Relaxed surfaces of Sr6O13 (P-1)

Miller indices refer to the conventional cell with roughly a = 7.5 Å, b = 3.8 Å, c = 19.7 Å, alpha = 90.0°, beta = 98.6°, gamma = 90.0°. A slab's termination, or an adsorbate's site, needn't be the most stable one. Unless it was free, the lattice is the bulk crystal's, which may come from another functional.

A (001) slab (26 O and 12 Sr atoms), relaxed in r2SCAN with the first 18 atoms held:
38
Lattice="3.8563 0 0 0.0161 7.5115 0 0 0 33.0726" pbc="T T F"
Sr 3.566 3.836 12.091
Sr 0.48 0.091 12.253
O 2.344 5.957 12.71
O 1.651 2.301 12.794
O 3.577 3.684 14.699
O 0.434 7.428 14.728
Sr 1.632 2.101 15.312
Sr 2.37 5.825 15.294
O 3.566 0.492 15.906
O 0.421 4.25 15.895
O 1.644 1.912 17.848
O 2.353 5.669 17.843
Sr 3.558 0.316 18.441
Sr 0.438 4.078 18.442
O 2.351 2.481 19.034
O 1.658 6.236 19.039
O 3.575 0.143 20.988
O 0.43 3.902 20.977
O 0.289 0.369 7.509
O 3.434 6.807 7.621
O 0.417 3.432 8.389
Sr 2.383 1.899 8.853
Sr 1.5 5.594 8.995
O 3.5 4.007 9.54
O 0.453 0.541 9.668
O 3.412 7.071 9.819
O 1.606 5.425 11.528
O 2.342 1.693 11.609
Sr 2.37 2.31 21.571
Sr 1.646 6.063 21.574
O 0.433 0.722 22.165
O 3.582 4.473 22.165
O 2.335 2.154 24.084
O 1.676 5.905 24.087
Sr 0.463 0.546 24.68
Sr 3.546 4.298 24.68
O 1.647 2.702 25.303
O 2.377 6.461 25.295

A (10-1) slab (52 O and 24 Sr atoms), relaxed in r2SCAN:
76
Lattice="3.8563 0 0 -0.1395 19.7802 0 0 0 29.7566" pbc="T T F"
O 1.298 1.559 7.532
O 0.352 0.795 8.232
O 2.046 10.71 8.226
Sr 3.293 3.075 8.382
Sr 1.451 12.926 8.397
O 1.522 15.495 8.845
O 3.466 5.526 8.896
O 3.485 6.922 9.123
O 1.547 16.889 9.134
Sr 0.108 9.629 9.206
Sr 2.137 19.466 9.355
O 3.347 13.277 9.853
O 1.398 3.348 9.953
O 2.188 2.141 10.338
O 0.265 12.085 10.3
Sr 1.53 5.989 10.509
Sr 3.44 15.853 10.468
O 2.07 9.743 11.141
O 0.21 19.61 11.068
O 1.426 8.45 11.295
O 3.328 18.343 11.323
Sr 2.211 12.168 11.887
Sr 0.254 2.372 11.961
O 1.489 15.939 12.218
O 3.467 6.192 12.271
O 2.235 14.674 12.47
O 0.304 4.907 12.561
Sr 3.399 8.629 13.007
Sr 1.409 18.397 12.962
O 2.173 2.74 13.596
O 0.261 12.345 13.573
O 3.444 11.042 13.811
O 1.506 1.456 13.897
Sr 2.236 5.175 14.232
Sr 0.365 14.743 14.151
O 3.112 17.092 14.441
O 3.398 19.239 14.392
O 1.487 8.836 14.701
O 2.262 7.607 15.055
O 0.497 19.131 15.316
O 0.211 16.984 15.365
Sr 1.513 11.268 15.525
Sr 3.384 1.701 15.606
O 0.305 5.401 15.945
O 2.242 14.987 15.859
O 3.488 4.099 16.183
O 1.576 13.703 16.161
Sr 0.35 7.814 16.75
Sr 2.201 17.826 16.794
O 3.445 11.536 17.196
O 1.514 1.769 17.287
O 2.26 0.504 17.539
O 0.282 10.252 17.486
Sr 3.495 14.072 17.796
Sr 1.538 4.276 17.87
O 0.281 17.881 18.434
O 2.323 7.993 18.461
O 1.679 6.7 18.616
O 3.399 16.613 18.688
Sr 2.219 10.455 19.247
Sr 0.309 0.59 19.289
O 1.561 14.302 19.418
O 3.484 4.359 19.457
O 2.351 13.095 19.803
O 0.402 3.166 19.904
Sr 1.472 16.758 20.402
Sr 3.64 6.814 20.55
O 0.264 9.521 20.633
O 2.063 19.335 20.622
O 2.227 0.948 20.912
O 0.282 10.917 20.861
Sr 2.298 3.517 21.36
Sr 0.456 13.368 21.374
O 1.703 5.733 21.531
O 3.397 15.648 21.524
O 2.451 14.884 22.225

A (001) slab (26 O and 12 Sr atoms), relaxed in r2SCAN with the first 20 atoms held:
38
Lattice="3.8563 0 0 0.0161 7.5115 0 0 0 34.3142" pbc="T T F"
O 2.344 5.957 12.229
O 1.651 2.301 12.313
O 3.577 3.684 14.218
O 0.434 7.428 14.248
Sr 1.632 2.101 14.831
Sr 2.37 5.825 14.813
O 3.566 0.492 15.425
O 0.421 4.25 15.414
O 1.644 1.912 17.367
O 2.353 5.669 17.363
Sr 3.558 0.316 17.96
Sr 0.438 4.078 17.961
O 2.351 2.481 18.554
O 1.658 6.236 18.558
O 3.575 0.143 20.507
O 0.43 3.902 20.496
Sr 2.364 2.292 21.09
Sr 1.642 6.08 21.108
O 0.419 0.709 21.703
O 3.578 4.477 21.673
O 0.41 3.438 7.942
O 3.553 7.213 7.973
Sr 2.362 1.854 8.589
Sr 1.587 5.605 8.559
O 0.376 0.249 9.188
O 3.572 3.995 9.153
O 1.621 5.421 11.044
O 2.336 1.683 11.131
Sr 0.43 0.087 11.702
Sr 3.567 3.841 11.669
O 2.365 2.123 23.571
O 1.623 5.901 23.619
Sr 0.416 0.512 24.227
Sr 3.506 4.368 24.339
O 1.634 2.653 24.683
O 2.361 6.551 24.741
O 1.302 4.184 26.399
O 0.347 3.41 26.663

A (100) slab (52 O and 24 Sr atoms), relaxed in r2SCAN:
76
Lattice="3.8563 0 0 -0.1235 19.5364 0 0 0 30.2684" pbc="T T F"
O 3.079 18.337 7.557
O 1.55 8.973 8.383
O 0.271 18.782 8.36
Sr 1.408 6.714 8.581
Sr 0.432 16.368 8.557
O 2.114 4.274 9.048
O 3.575 14.06 9.038
O 2.148 2.876 9.336
Sr 3.454 10.014 9.339
O 3.541 12.667 9.309
Sr 2.316 0.35 9.472
O 3.329 7.32 9.896
O 2.327 17.049 9.895
Sr 0.218 3.799 10.695
O 0.293 6.398 10.727
Sr 1.609 13.492 10.717
O 1.543 16.092 10.72
O 0.39 1.084 11.002
O 1.566 10.902 11.053
O 3.423 19.504 11.712
O 2.274 9.845 11.764
Sr 2.206 7.311 12.112
Sr 3.458 16.924 12.141
O 2.169 4.735 12.211
O 3.528 14.338 12.295
O 1.464 3.677 12.935
O 0.343 13.212 13.001
Sr 1.624 0.773 13.19
Sr 0.339 10.689 13.255
O 0.266 8.17 13.586
O 1.51 17.758 13.583
O 3.585 2.015 14.197
O 3.456 7.048 14.305
O 2.228 16.656 14.299
Sr 3.384 4.54 14.437
Sr 2.261 14.042 14.463
O 2.249 11.493 14.75
O 0.687 2.29 15.082
O 3.202 0.108 15.187
O 1.516 10.441 15.518
Sr 1.504 7.892 15.806
Sr 0.381 17.394 15.832
O 1.537 5.278 15.969
O 0.309 14.886 15.964
O 0.304 0.382 16.072
O 2.255 4.176 16.686
O 3.499 13.764 16.683
Sr 3.426 11.244 17.014
Sr 2.265 1.624 17.079
O 3.422 8.722 17.267
O 2.301 18.257 17.333
O 0.237 7.596 17.974
Sr 0.307 5.01 18.127
O 1.596 17.198 18.058
Sr 1.559 14.623 18.157
O 1.491 12.089 18.504
O 0.342 2.43 18.556
O 2.199 11.032 19.215
O 3.498 1.313 19.266
O 2.222 5.842 19.549
O 3.472 15.536 19.541
Sr 2.156 8.442 19.552
Sr 3.547 18.135 19.574
O 1.438 4.885 20.373
O 0.436 14.614 20.373
Sr 1.573 2.048 20.796
Sr 0.311 11.92 20.929
O 1.617 19.058 20.933
O 0.224 9.267 20.959
O 0.19 7.874 21.23
O 1.651 17.659 21.22
Sr 3.333 5.566 21.711
Sr 2.357 15.22 21.688
O 3.494 3.152 21.908
O 2.214 12.961 21.886
O 0.686 3.597 22.711
